Relaxed crystal structures

W2Ge (P4/nmm), relaxed in r2SCAN:
{"group": "P4/nmm", "origin": 2, "cell": {"a": 3.227, "c": 8.898}, "sites": [["Ge", "2c", 0.25, 0.25, 0.0891], ["W", "2c", 0.25, 0.25, 0.7641], ["W", "2c", 0.25, 0.25, 0.4138]]}

W2Sb (P4/nmm), relaxed in r2SCAN:
{"group": "P4/nmm", "origin": 2, "cell": {"a": 3.223, "c": 11.388}, "sites": [["Sb", "2c", 0.25, 0.25, 0.1436], ["W", "2c", 0.25, 0.25, 0.6971], ["W", "2c", 0.25, 0.25, 0.428]]}

W2Sn (P4/nmm), relaxed in r2SCAN:
{"group": "P4/nmm", "origin": 2, "cell": {"a": 3.211, "c": 11.191}, "sites": [["Sn", "2c", 0.25, 0.25, 0.1307], ["W", "2c", 0.25, 0.25, 0.6994], ["W", "2c", 0.25, 0.25, 0.4263]]}

W4Ga (Cmme), relaxed in r2SCAN:
{"group": "Cmme", "cell": {"a": 3.185, "b": 4.48, "c": 22.283}, "sites": [["Ga", "4g", 0, 0.25, 0.0532], ["W", "4g", 0, 0.25, 0.8501], ["W", "4g", 0, 0.25, 0.2493], ["W", "4g", 0, 0.25, 0.6508], ["W", "4g", 0, 0.25, 0.4498]]}

W4Ga (Fmmm), relaxed in r2SCAN:
{"group": "Fmmm", "cell": {"a": 3.196, "b": 4.484, "c": 44.542}, "sites": [["Ga", "8i", 0, 0, 0.0277], ["W", "8i", 0, 0, 0.425], ["W", "8i", 0, 0, 0.1248], ["W", "8i", 0, 0, 0.3253], ["W", "8i", 0, 0, 0.225]]}

W2Zn (Cmme), relaxed in OFR2:
{"group": "Cmme", "cell": {"a": 3.164, "b": 4.393, "c": 13.079}, "sites": [["Zn", "4g", 0, 0.25, 0.0789], ["W", "4g", 0, 0.25, 0.7553], ["W", "4g", 0, 0.25, 0.4145]]}

W7Zn (Cmme), relaxed in r2SCAN:
{"group": "Cmme", "cell": {"a": 3.172, "b": 4.457, "c": 35.56}, "sites": [["Zn", "4g", 0, 0.25, 0.0293], ["W", "4g", 0, 0.25, 0.9096], ["W", "4g", 0, 0.25, 0.1528], ["W", "4g", 0, 0.25, 0.7842], ["W", "4g", 0, 0.25, 0.279], ["W", "4g", 0, 0.25, 0.6578], ["W", "4g", 0, 0.25, 0.4053], ["W", "4g", 0, 0.25, 0.5316]]}

W2Au (Cmme), relaxed in r2SCAN:
{"group": "Cmme", "cell": {"a": 3.204, "b": 4.48, "c": 13.689}, "sites": [["Au", "4g", 0, 0.25, 0.089], ["W", "4g", 0, 0.25, 0.7419], ["W", "4g", 0, 0.25, 0.4184]]}

W2Cd (Cmme), relaxed in r2SCAN:
{"group": "Cmme", "cell": {"a": 3.193, "b": 4.537, "c": 14.237}, "sites": [["Cd", "4g", 0, 0.25, 0.0952], ["W", "4g", 0, 0.25, 0.7315], ["W", "4g", 0, 0.25, 0.4219]]}

W8CdZn (C2/m), relaxed in r2SCAN:
{"group": "C2/m", "cell": {"a": 4.499, "b": 3.172, "c": 45.487, "beta": 90.14}, "sites": [["Cd", "4i", 0.823, 0, 0.031], ["Zn", "4i", 0.1805, 0, 0.0846], ["W", "4i", 0.7424, 0, 0.1318], ["W", "4i", 0.2422, 0, 0.1804], ["W", "4i", 0.743, 0, 0.2295], ["W", "4i", 0.2445, 0, 0.2787], ["W", "4i", 0.7459, 0, 0.3279], ["W", "4i", 0.247, 0, 0.3771], ["W", "4i", 0.7481, 0, 0.4262], ["W", "4i", 0.2494, 0, 0.4754]]}

W8MoCd (C2/m), relaxed in r2SCAN:
{"group": "C2/m", "cell": {"a": 4.496, "b": 3.179, "c": 45.503, "beta": 89.77}, "sites": [["Cd", "4i", 0.7936, 0, 0.0299], ["Mo", "4i", 0.2656, 0, 0.0839], ["W", "4i", 0.7645, 0, 0.1317], ["W", "4i", 0.2626, 0, 0.1808], ["W", "4i", 0.7604, 0, 0.23], ["W", "4i", 0.2585, 0, 0.279], ["W", "4i", 0.7566, 0, 0.3281], ["W", "4i", 0.2547, 0, 0.3773], ["W", "4i", 0.7528, 0, 0.4264], ["W", "4i", 0.2509, 0, 0.4754]]}

NbW8Cd (C2/m), relaxed in r2SCAN:
{"group": "C2/m", "cell": {"a": 4.508, "b": 3.189, "c": 45.816, "beta": 89.8}, "sites": [["Cd", "4i", 0.771, 0, 0.0292], ["Nb", "4i", 0.2641, 0, 0.085], ["W", "4i", 0.7625, 0, 0.1352], ["W", "4i", 0.2608, 0, 0.1837], ["W", "4i", 0.7592, 0, 0.2323], ["W", "4i", 0.2576, 0, 0.281], ["W", "4i", 0.7559, 0, 0.3296], ["W", "4i", 0.2542, 0, 0.3783], ["W", "4i", 0.7525, 0, 0.427], ["W", "4i", 0.2509, 0, 0.4757]]}

W7Zn (Im-3m), relaxed in r2SCAN:
{"group": "Im-3m", "cell": {"a": 6.302}, "sites": [["Zn", "2a", 0, 0, 0], ["W", "6b", 0, 0.5, 0.5], ["W", "8c", 0.25, 0.25, 0.25]]}

W7Zn (C2/m), relaxed in r2SCAN:
{"group": "C2/m", "cell": {"a": 4.474, "b": 3.165, "c": 71.112, "beta": 90.05}, "sites": [["Zn", "4i", 0.822, 0, 0.0146], ["Zn", "4i", 0.1789, 0, 0.0438], ["W", "4i", 0.7449, 0, 0.0745], ["W", "4i", 0.2439, 0, 0.1057], ["W", "4i", 0.744, 0, 0.1372], ["W", "4i", 0.2447, 0, 0.1688], ["W", "4i", 0.7454, 0, 0.2003], ["W", "4i", 0.2459, 0, 0.2319], ["W", "4i", 0.7463, 0, 0.2634], ["W", "4i", 0.2468, 0, 0.295], ["W", "4i", 0.7473, 0, 0.3265], ["W", "4i", 0.2478, 0, 0.358], ["W", "4i", 0.7482, 0, 0.3896], ["W", "4i", 0.2487, 0, 0.4211], ["W", "4i", 0.7492, 0, 0.4527], ["W", "4i", 0.2498, 0, 0.4842]]}
